Relaxed point defects in Bi2O2Se (I4/mmm)

Each is one defect in a periodic cell, named by the atoms that it adds and removes. Nearby atoms may have rearranged, and its site needn't be the most stable one. Unless it was free, the lattice is the bulk crystal's, which may come from another functional.

Bi in place of one O atom (Bi25O23Se12, charge +1), loosely relaxed in r2SCAN:
60
Lattice="7.7855 -7.7855 0 9.7318 1.9464 -6.1434 9.7318 1.9464 6.1434" pbc="T T T"
Bi 15.741 -3.886 -4.352
Bi 11.727 0.001 -4.397
O 9.756 -0.325 -3.301
O 15.676 -5.997 -3.076
O 11.755 -5.859 -3.066
O 13.778 -3.946 -3.056
O 21.224 -3.859 -3.077
O 11.766 -2.042 -3.11
O 15.604 -1.826 -3.096
O 13.586 0.01 -3.072
O 11.571 1.876 -3.096
Bi 13.727 -5.896 -1.869
Bi 9.816 -2.21 -1.916
Bi 13.709 -1.964 -1.88
Bi 21.261 -1.894 -1.88
Bi 13.489 1.971 -1.879
Bi 17.392 2.232 -1.936
Bi 9.818 -5.893 -1.772
Bi 5.829 -1.97 -1.84
Bi 17.49 -0.926 -1.583
Bi 9.678 1.082 -1.626
Bi 17.522 -3.807 -1.455
Se 7.758 -3.928 0.019
Se 11.624 -3.899 0.001
Se 23.39 -3.92 0.018
Se 7.702 -0.076 -0.026
Se 3.886 0.023 -0.004
Se 23.35 -0.049 -0.006
Se 15.303 -3.916 0.108
Se 11.767 -0.045 0.067
Se 15.438 -0.006 0.133
Se 19.595 -0.043 0.065
Se 19.736 -3.913 0.192
Bi 5.734 -1.928 1.721
Bi 9.695 -1.886 1.704
Bi 17.482 1.897 1.727
Bi 9.487 -5.797 1.78
Bi 13.346 -5.797 1.763
Bi 21.61 -1.991 1.764
Bi 13.536 -1.929 1.827
Bi 13.643 1.942 1.815
Bi 17.533 -5.781 1.889
Bi 17.482 -2.005 1.888
O 7.72 -1.56 2.729
O 15.507 -5.752 2.994
O 9.614 -3.762 3.041
O 19.49 -2.041 3.017
O 5.695 0.095 3.044
O 13.507 -3.888 3.063
O 17.503 -3.903 3.124
O 15.525 -1.982 3.084
O 11.604 -1.892 3.077
O 17.491 -0.109 3.053
O 13.595 -0.01 3.094
O 9.738 0.104 3.051
O 15.599 1.881 3.062
O 11.697 1.966 3.089
Bi 11.648 0.011 4.321
Bi 15.456 -3.845 4.372
Se 9.731 1.944 6.124

Bi in place of one O atom (Bi25O23Se12, charge +3), loosely relaxed in r2SCAN:
60
Lattice="7.7855 -7.7855 0 9.7318 1.9464 -6.1434 9.7318 1.9464 6.1434" pbc="T T T"
Se 13.661 -1.97 -6.02
Bi 15.342 -3.838 -4.511
Bi 11.643 0.079 -4.35
O 9.731 -0.134 -3.318
O 15.561 -5.792 -3.113
O 13.615 -3.877 -3.119
O 11.679 -2.008 -3.09
O 15.55 -1.914 -3.084
O 11.688 2.014 -3.145
O 5.884 -0.003 -3.017
O 13.552 0.029 -3.011
Bi 9.766 -5.938 -1.863
Bi 13.68 -5.823 -1.868
Bi 17.514 -4.51 -1.874
Bi 13.636 -1.928 -1.857
Bi 13.55 2.003 -1.857
Bi 9.716 -2.427 -1.807
Bi 5.881 -1.963 -1.843
Bi 21.316 -1.885 -1.842
Bi 17.468 2.123 -1.811
Bi 17.498 -1.396 -1.628
Bi 9.7 0.49 -1.182
Se 15.583 0.049 -0.106
Se 19.474 0.051 -0.139
Se 11.615 -3.856 0.038
Se 15.554 -3.872 -0.029
Se 19.435 -3.869 -0.009
Se 7.794 -3.813 -0.012
Se 23.415 -3.814 0.047
Se 3.793 0.164 0.064
Se 7.429 0.041 0.218
Se 11.999 0.057 0.179
Bi 9.912 -5.835 1.625
Bi 13.573 -5.801 1.814
Bi 9.689 -1.963 1.824
Bi 5.727 -1.948 1.834
Bi 17.426 -1.936 1.794
Bi 21.454 -1.899 1.753
Bi 13.698 1.966 1.837
Bi 17.538 2.04 1.793
Bi 17.487 -5.741 1.868
Bi 13.566 -1.908 1.867
O 19.435 -2.077 2.907
O 21.437 -3.874 3.035
O 7.727 -1.784 3.036
O 11.693 1.969 3.036
O 15.533 -5.759 3.065
O 11.619 -5.75 3.058
O 17.477 -3.867 3.052
O 9.679 -3.797 3.051
O 13.589 -3.818 3.098
O 11.656 -1.895 3.075
O 15.554 -1.934 3.075
O 13.648 0.032 3.058
O 17.492 -0.04 3.057
O 5.756 0.097 3.061
O 9.712 0.083 3.058
Bi 15.521 -3.851 4.32
Bi 11.58 0.044 4.31
Se 17.549 -5.823 6.043

Bi in place of one O atom (Bi25O23Se12, charge +5), loosely relaxed in r2SCAN:
60
Lattice="7.7855 -7.7855 0 9.7318 1.9464 -6.1434 9.7318 1.9464 6.1434" pbc="T T T"
Se 13.571 -1.892 -6.103
Bi 15.019 -3.905 -4.864
Bi 11.736 0.074 -4.312
O 13.475 -3.941 -3.193
O 15.55 -5.615 -3.071
O 15.494 -2.175 -3.086
O 11.614 -2.005 -3.102
O 5.852 0.05 -3.054
O 19.487 -1.898 -3.03
O 9.744 -0.111 -3.02
O 13.664 -0.079 -3.034
O 11.717 1.883 -3.005
Bi 16.757 -3.86 -2.251
Bi 13.593 -5.828 -1.873
Bi 13.527 -2.017 -1.913
Bi 21.458 -1.956 -1.863
Bi 9.692 -5.906 -1.772
Bi 9.644 -2.131 -1.784
Bi 5.867 -1.919 -1.808
Bi 13.678 1.924 -1.85
Bi 17.519 2.14 -1.817
Bi 17.86 -1.267 -1.357
Bi 10.056 1.272 -1.402
Se 19.391 -3.895 -0.065
Se 7.797 -0.008 -0.081
Se 7.772 -3.855 0.014
Se 15.472 -3.876 0.036
Se 23.308 -3.93 -0.031
Se 11.808 -0.129 0.001
Se 15.691 0.077 -0.015
Se 19.586 0.167 0.023
Se 11.552 -4.006 0.12
Se 3.832 0.034 0.151
Bi 13.581 -5.928 1.748
Bi 9.928 -5.784 1.72
Bi 9.722 -1.976 1.813
Bi 21.236 -1.975 1.807
Bi 13.628 1.993 1.836
Bi 17.525 -5.815 1.851
Bi 5.888 -2.079 1.888
Bi 17.446 -1.955 1.87
Bi 13.592 -1.913 1.875
Bi 17.55 2.027 1.883
O 15.562 -5.795 3.02
O 13.63 -3.875 2.994
O 17.467 -3.897 3.041
O 5.844 0.001 3.022
O 9.745 0.04 3.048
O 13.643 0.045 3.047
O 11.724 -5.84 3.073
O 21.349 -3.912 3.062
O 19.377 -2.006 3.092
O 7.817 -1.855 3.13
O 11.698 -1.913 3.082
O 15.547 -1.933 3.084
O 17.495 -0.006 3.057
O 11.668 1.96 3.052
Bi 15.567 -3.885 4.228
Bi 11.642 0.054 4.291
Se 9.746 1.94 6.099

Bi in place of one O atom (Bi25O23Se12, charge -1), loosely relaxed in r2SCAN:
60
Lattice="7.7855 -7.7855 0 9.7318 1.9464 -6.1434 9.7318 1.9464 6.1434" pbc="T T T"
Bi 15.656 -3.885 -4.368
Bi 11.738 -0.034 -4.419
O 9.778 -0.302 -3.321
O 15.566 -1.773 -3.221
O 11.66 1.809 -3.206
O 15.643 -6.078 -3.139
O 13.764 -3.95 -3.107
O 21.263 -3.846 -3.087
O 11.772 -2.036 -3.125
O 13.601 0.001 -3.096
O 11.769 -5.862 -3.048
Bi 17.486 -3.845 -2.028
Bi 13.752 -5.92 -1.891
Bi 9.814 -2.219 -1.908
Bi 13.713 -1.979 -1.932
Bi 21.3 -1.862 -1.89
Bi 13.524 1.983 -1.923
Bi 17.455 2.223 -1.901
Bi 5.817 -1.965 -1.842
Bi 9.836 -5.935 -1.682
Bi 17.523 -1.022 -1.604
Bi 9.708 1.112 -1.624
Se 11.7 -3.841 -0.068
Se 3.91 0.009 -0.132
Se 23.358 -3.977 -0.027
Se 7.783 -3.876 -0.027
Se 7.682 0.016 0.014
Se 11.826 -0.006 0.031
Se 15.449 -0.053 0.097
Se 19.591 -0.09 0.075
Se 19.615 -3.923 0.248
Se 15.377 -3.923 0.29
Bi 13.519 -5.708 1.738
Bi 21.491 -2.073 1.749
Bi 5.783 -1.86 1.713
Bi 9.771 -1.818 1.712
Bi 17.486 1.837 1.726
Bi 9.603 -5.777 1.821
Bi 13.617 -1.961 1.776
Bi 13.61 1.97 1.774
Bi 17.545 -5.716 1.861
Bi 17.487 -2.061 1.855
O 7.761 -1.607 2.748
O 15.511 -5.76 3.029
O 9.719 -3.652 2.962
O 19.512 -2.047 3.036
O 5.731 0.061 3.045
O 9.762 0.095 3.047
O 15.604 1.878 3.049
O 13.531 -3.886 3.089
O 15.545 -1.982 3.098
O 11.656 -1.878 3.061
O 17.506 -0.097 3.052
O 13.622 0 3.066
O 11.714 1.972 3.1
O 17.515 -3.9 3.151
Bi 11.721 0.019 4.315
Bi 15.486 -3.806 4.444
Se 13.621 -1.993 6.012
Se 9.728 1.915 6.063

Bi in place of one O atom (Bi25O23Se12, charge +2, atomic moments summing to 0.7 μB), loosely relaxed in r2SCAN:
60
Lattice="7.7855 -7.7855 0 9.7318 1.9464 -6.1434 9.7318 1.9464 6.1434" pbc="T T T"
Se 13.596 -1.895 -6.093
Bi 15.574 -3.869 -4.424
Bi 11.656 0.058 -4.35
O 9.736 -0.186 -3.339
O 15.585 -5.872 -3.112
O 11.737 -5.816 -3.107
O 13.695 -3.889 -3.13
O 11.71 -2.019 -3.112
O 15.557 -1.87 -3.109
O 11.65 2.038 -3.143
O 5.878 -0.025 -3.023
O 13.543 0.038 -3.023
Bi 9.774 -5.922 -1.874
Bi 13.714 -5.831 -1.881
Bi 13.657 -1.942 -1.876
Bi 17.56 -4.494 -1.841
Bi 9.773 -2.429 -1.848
Bi 5.867 -1.985 -1.845
Bi 21.297 -1.883 -1.836
Bi 13.544 2.025 -1.845
Bi 17.446 2.14 -1.803
Bi 17.479 -1.387 -1.637
Bi 9.659 0.471 -1.195
Se 15.55 0.035 -0.114
Se 19.45 0.05 -0.148
Se 15.521 -3.87 -0.036
Se 7.764 -3.789 -0.008
Se 11.618 -3.83 0.03
Se 23.37 -3.827 -0.008
Se 19.526 -3.87 0.054
Se 3.781 0.168 0.074
Se 7.408 0.061 0.248
Se 11.961 0.07 0.187
Bi 9.879 -5.852 1.624
Bi 21.549 -1.941 1.721
Bi 13.555 -5.78 1.822
Bi 17.437 -1.963 1.805
Bi 5.711 -1.926 1.813
Bi 9.675 -1.946 1.827
Bi 13.689 1.977 1.824
Bi 17.535 1.98 1.79
Bi 17.474 -5.742 1.892
Bi 13.559 -1.916 1.863
O 19.459 -2.089 2.868
O 9.654 -3.793 3.048
O 7.715 -1.766 3.041
O 17.49 -0.061 3.048
O 11.697 1.986 3.042
O 11.599 -5.747 3.067
O 15.516 -5.737 3.082
O 17.469 -3.863 3.085
O 13.562 -3.809 3.108
O 11.63 -1.887 3.07
O 15.543 -1.94 3.074
O 13.625 0.016 3.068
O 5.747 0.105 3.058
O 9.699 0.096 3.062
Bi 11.611 0.023 4.318
Bi 15.486 -3.839 4.389
Se 17.515 -5.78 6.06

Bi in place of one O atom (Bi25O23Se12, charge +4, atomic moments summing to 0.7 μB), loosely relaxed in r2SCAN:
60
Lattice="7.7855 -7.7855 0 9.7318 1.9464 -6.1434 9.7318 1.9464 6.1434" pbc="T T T"
Se 13.655 -2.001 -5.997
Bi 15.347 -3.809 -4.524
Bi 11.651 0.142 -4.32
O 15.594 -5.84 -3.063
O 13.621 -3.906 -3.11
O 11.679 -2.031 -3.08
O 15.54 -1.896 -3.085
O 9.721 -0.208 -3.147
O 5.855 -0.025 -3.054
O 11.651 2.001 -3.09
O 13.558 0.027 -3.024
Bi 13.689 -5.834 -1.878
Bi 17.548 -4.198 -1.908
Bi 5.867 -1.979 -1.852
Bi 13.636 -1.935 -1.869
Bi 21.32 -1.896 -1.859
Bi 13.543 1.997 -1.868
Bi 9.765 -5.915 -1.848
Bi 9.717 -2.301 -1.85
Bi 17.482 2.175 -1.806
Bi 17.481 -1.237 -1.536
Bi 9.664 0.818 -1.257
Se 15.553 -3.893 -0.066
Se 19.504 0.048 -0.11
Se 15.55 0.064 -0.074
Se 7.789 -3.885 -0.022
Se 19.444 -3.868 -0.012
Se 11.598 -3.931 0.05
Se 23.449 -3.842 0.072
Se 7.523 -0.098 0.075
Se 11.841 -0.069 0.072
Se 3.793 0.078 0.1
Bi 9.924 -5.74 1.595
Bi 13.557 -5.833 1.809
Bi 5.727 -1.955 1.829
Bi 9.691 -1.957 1.814
Bi 17.444 -1.954 1.83
Bi 21.456 -1.902 1.774
Bi 13.681 1.955 1.843
Bi 17.519 2.059 1.809
Bi 17.514 -5.768 1.885
Bi 13.559 -1.936 1.861
O 11.646 -5.774 3.044
O 15.552 -5.769 3.037
O 21.428 -3.906 3.025
O 9.709 -3.827 3.036
O 19.439 -2.046 2.977
O 7.74 -1.759 3.028
O 13.63 0.015 3.035
O 11.688 1.957 3.04
O 13.59 -3.861 3.057
O 17.497 -3.886 3.053
O 15.539 -1.962 3.06
O 11.66 -1.907 3.075
O 17.486 -0.071 3.062
O 5.764 0.086 3.059
O 9.725 0.072 3.055
Bi 15.531 -3.857 4.313
Bi 11.593 0.042 4.318
Se 9.747 1.919 6.064

Bi in place of one Se atom (Bi25O24Se11, charge -1), loosely relaxed in r2SCAN:
60
Lattice="7.7855 -7.7855 0 9.7318 1.9464 -6.1434 9.7318 1.9464 6.1434" pbc="T T T"
Bi 15.571 -3.899 -4.33
Bi 11.668 0.024 -4.336
O 15.554 -5.833 -3.057
O 11.678 -1.962 -3.065
O 15.569 -1.932 -3.068
O 11.699 1.951 -3.071
O 13.599 -3.887 -3.033
O 17.518 -3.879 -3.029
O 21.439 -3.887 -3.032
O 5.812 -0.002 -3.03
O 9.74 -0.011 -3.025
O 13.641 -0.009 -3.03
Bi 9.724 -5.856 -1.827
Bi 13.614 -5.844 -1.813
Bi 5.833 -1.959 -1.83
Bi 9.735 -1.96 -1.813
Bi 13.629 -1.948 -1.808
Bi 17.53 -1.94 -1.808
Bi 21.42 -1.938 -1.832
Bi 9.742 1.949 -1.798
Bi 13.637 1.947 -1.814
Bi 17.531 1.943 -1.819
Se 7.787 -3.875 0.014
Se 11.66 -3.922 0.001
Se 15.577 -3.9 0
Se 19.463 -3.908 -0.013
Se 23.342 -3.877 -0.015
Se 3.915 -0.022 -0.005
Se 7.792 0.017 0.003
Se 11.682 -0.002 -0.009
Se 15.593 0.043 -0.012
Se 19.475 -0.007 -0.019
Bi 9.721 -5.831 1.808
Bi 13.609 -5.83 1.803
Bi 17.506 -5.837 1.784
Bi 5.825 -1.953 1.823
Bi 9.722 -1.947 1.802
Bi 13.623 -1.939 1.796
Bi 17.512 -1.937 1.799
Bi 21.413 -1.933 1.817
Bi 13.634 1.949 1.796
Bi 17.525 1.96 1.819
O 13.61 -3.879 3.024
O 17.513 -3.883 3.014
O 21.435 -3.889 3.015
O 5.812 -0.001 3.023
O 9.734 -0.009 3.017
O 13.652 -0.003 3.021
O 11.697 1.941 3.046
O 15.553 -5.842 3.059
O 9.729 -3.867 3.072
O 7.785 -1.967 3.058
O 11.685 -1.959 3.055
O 15.575 -1.93 3.055
O 19.454 -1.935 3.061
O 17.529 -0.013 3.068
Bi 15.579 -3.907 4.326
Bi 11.676 0.009 4.321
Se 13.625 -1.951 6.126
Bi 9.72 1.94 6.116
